Relaxed structures from a DFT study of the 180° domain wall on (010) in polar orthorhombic (Pca21) Hf0.500Zr0.500O2

They can include metastable forms and reference structures, such as a clean host or a free molecule. Learned potentials proposed many of the starting structures, and made any amorphous part.

The alloy with the wall at one place (36 Hf, 144 O and 36 Zr atoms), relaxed in r2SCAN+rVV10:
216
Lattice="5.0629 5.2509 0 -5.0629 5.2509 0 0.0722 0.0053 45.5408" pbc="T T T"
O -1.323 1.56 0.01
O 1.216 3.768 0.003
O 3.743 4.095 0.018
O 1.216 6.313 0.002
O -1.318 6.805 0.004
O 1.225 9.015 0.023
Hf 0.032 2.529 1.214
Hf -2.509 5.332 1.21
Hf 2.558 5.341 1.22
Hf 0.027 7.778 1.219
O 1.736 1.877 2.249
O -0.801 5.985 2.251
O 4.268 5.984 2.252
O 1.729 7.124 2.259
O -0.837 3.389 2.811
O -3.363 4.479 2.824
O 1.698 4.475 2.819
O -0.831 8.636 2.823
Zr -2.563 2.761 3.892
Zr 2.505 2.755 3.891
Zr -0.029 5.109 3.885
Zr -0.03 10.356 3.894
O -1.27 1.427 4.905
O -3.798 6.438 4.91
O 1.257 6.442 4.915
O -1.265 6.684 4.915
O -1.269 4.046 5.249
O 1.264 3.822 5.253
O 3.798 4.036 5.264
O 1.259 9.069 5.268
Zr -0.011 2.471 6.27
Zr -2.537 5.401 6.273
Zr 2.518 5.398 6.271
Hf -0.004 7.71 6.269
O 1.813 1.922 7.274
O -0.7 5.947 7.262
O 4.345 5.945 7.259
O 1.811 7.183 7.268
O -0.746 3.329 7.967
O -3.256 4.545 7.977
O 1.789 4.542 7.971
O -0.745 8.57 7.953
Hf -2.562 2.793 8.965
Hf 2.509 2.788 8.961
Hf -0.028 5.079 8.961
Zr -0.028 10.337 8.958
O -1.292 1.415 9.933
O -3.816 6.478 9.941
O 1.234 6.477 9.924
O -1.291 6.647 9.929
O 1.235 3.842 10.322
O -1.289 4.029 10.333
O 3.773 4.013 10.326
O 1.247 9.097 10.343
Hf -0.026 2.459 11.296
Hf -2.551 5.421 11.298
Zr 2.499 5.415 11.303
Hf -0.027 7.704 11.295
O 1.806 1.937 12.281
O -0.724 5.951 12.292
O 4.343 5.957 12.284
O 1.799 7.194 12.282
O -0.699 3.327 13.004
O -3.233 4.573 13.008
O 1.81 4.575 13.018
O -0.712 8.575 12.992
Zr -2.555 2.795 13.989
Zr 2.507 2.784 13.991
Hf -0.027 5.082 13.996
Zr -0.023 10.339 13.991
O -1.281 1.411 14.974
O -3.815 6.473 14.982
O 1.236 6.476 14.969
O -1.281 6.646 14.971
O 1.238 3.847 15.363
O -1.279 4.034 15.372
O 3.786 4.017 15.368
O 1.252 9.103 15.378
Hf -0.02 2.459 16.339
Hf -2.55 5.419 16.337
Zr 2.507 5.417 16.34
Hf -0.016 7.708 16.336
O 1.806 1.931 17.325
O -0.727 5.953 17.325
O 4.352 5.952 17.322
O 1.801 7.187 17.338
O -0.713 3.312 18.045
O -3.223 4.559 18.044
O 1.82 4.561 18.047
O -0.706 8.57 18.038
Hf -2.545 2.8 19.032
Zr 2.512 2.79 19.033
Zr -0.022 5.097 19.034
Zr -0.015 10.342 19.028
O -1.287 1.411 20.014
O -3.808 6.469 20.022
O 1.262 6.481 20.016
O -1.281 6.657 20.024
O 1.258 3.858 20.413
O -1.287 4.036 20.404
O 3.785 4.04 20.409
O 1.265 9.099 20.402
Zr -0.022 2.467 21.389
Hf -2.552 5.418 21.384
Hf 2.517 5.425 21.38
Zr -0.015 7.724 21.389
O 1.814 1.918 22.379
O -0.74 5.945 22.379
O 4.334 5.94 22.383
O 1.813 7.165 22.393
O -0.727 3.316 23.091
O -3.255 4.549 23.078
O 1.813 4.551 23.074
O -0.708 8.575 23.099
Hf -2.543 2.791 24.078
Zr 2.514 2.79 24.077
Zr -0.009 5.104 24.074
Hf -0.01 10.34 24.076
O -1.279 1.422 25.075
O -3.821 6.46 25.073
O 1.262 6.469 25.087
O -1.271 6.683 25.087
O -1.276 4.051 25.431
O 3.793 4.072 25.447
O 1.25 9.07 25.427
O 1.258 3.836 25.453
Hf -0.031 2.483 26.428
Zr -2.562 5.401 26.441
Hf 2.511 5.411 26.436
Hf -0.029 7.74 26.433
O 1.677 1.879 27.493
O -0.853 6.063 27.522
O 4.209 6.056 27.523
O 1.673 7.111 27.511
O -0.764 3.398 28.054
O -3.306 4.536 28.076
O 1.785 4.535 28.082
O -0.748 8.645 28.07
Zr -2.455 2.71 29.102
Zr 2.598 2.711 29.099
Zr 0.069 5.188 29.113
Hf 0.048 10.418 29.114
O -1.267 1.472 30.327
O 1.27 3.699 30.345
O -1.265 4.183 30.337
O 3.795 4.186 30.34
O -3.807 6.395 30.316
O -1.268 6.734 30.33
O 1.258 8.95 30.324
O 1.266 6.394 30.375
Zr -0.074 2.703 31.56
Zr -2.608 5.179 31.56
Hf 2.464 5.153 31.567
Zr -0.059 7.949 31.561
O -1.781 3.37 32.602
O 3.277 3.369 32.59
O 0.771 4.508 32.616
O 0.748 9.759 32.602
O 0.845 1.833 33.155
O -1.671 6.029 33.152
O 3.373 6.034 33.154
O 0.835 7.108 33.184
Hf 0.019 0.158 34.234
Hf 0.019 5.4 34.238
Zr -2.51 7.74 34.235
Hf 2.549 7.732 34.231
O 1.258 3.823 35.246
O -1.264 4.061 35.238
O 3.806 4.07 35.229
O 1.276 9.085 35.23
O -1.258 1.438 35.581
O -3.803 6.457 35.605
O 1.271 6.458 35.584
O -1.265 6.666 35.595
Hf -0.003 2.792 36.593
Hf -2.531 5.094 36.591
Zr 2.544 5.107 36.597
Zr 0.015 8.037 36.596
O -1.81 3.337 37.596
O 3.263 3.338 37.593
O 0.726 4.54 37.601
O 0.73 9.809 37.601
O 0.702 1.927 38.284
O -1.808 5.966 38.269
O 3.258 5.964 38.292
O 0.746 7.176 38.283
Hf 0.002 0.166 39.285
Zr 0.003 5.411 39.281
Zr -2.537 7.73 39.273
Hf 2.538 7.727 39.288
O 1.269 3.841 40.31
O -1.274 4.048 40.285
O 3.797 4.07 40.297
O 1.262 9.084 40.275
O -1.273 1.436 40.643
O -3.806 6.445 40.633
O -1.269 6.697 40.636
O 1.273 6.455 40.65
Zr -2.507 5.124 41.649
Hf 2.549 5.114 41.648
Zr 0.015 2.773 41.66
Zr 0.021 8.028 41.652
O -1.7 3.42 42.738
O 3.366 3.437 42.745
O -4.227 4.499 42.715
O 0.836 4.51 42.725
O 0.788 1.906 43.288
O -1.749 6.019 43.283
O 3.293 6.027 43.279
O 0.763 7.168 43.309
Hf 2.484 2.547 44.331
Zr 4.995 5.333 44.316
Hf -0.052 5.35 44.323
Hf 2.483 7.798 44.331
O -1.243 4.113 45.532
O -3.776 6.32 45.536
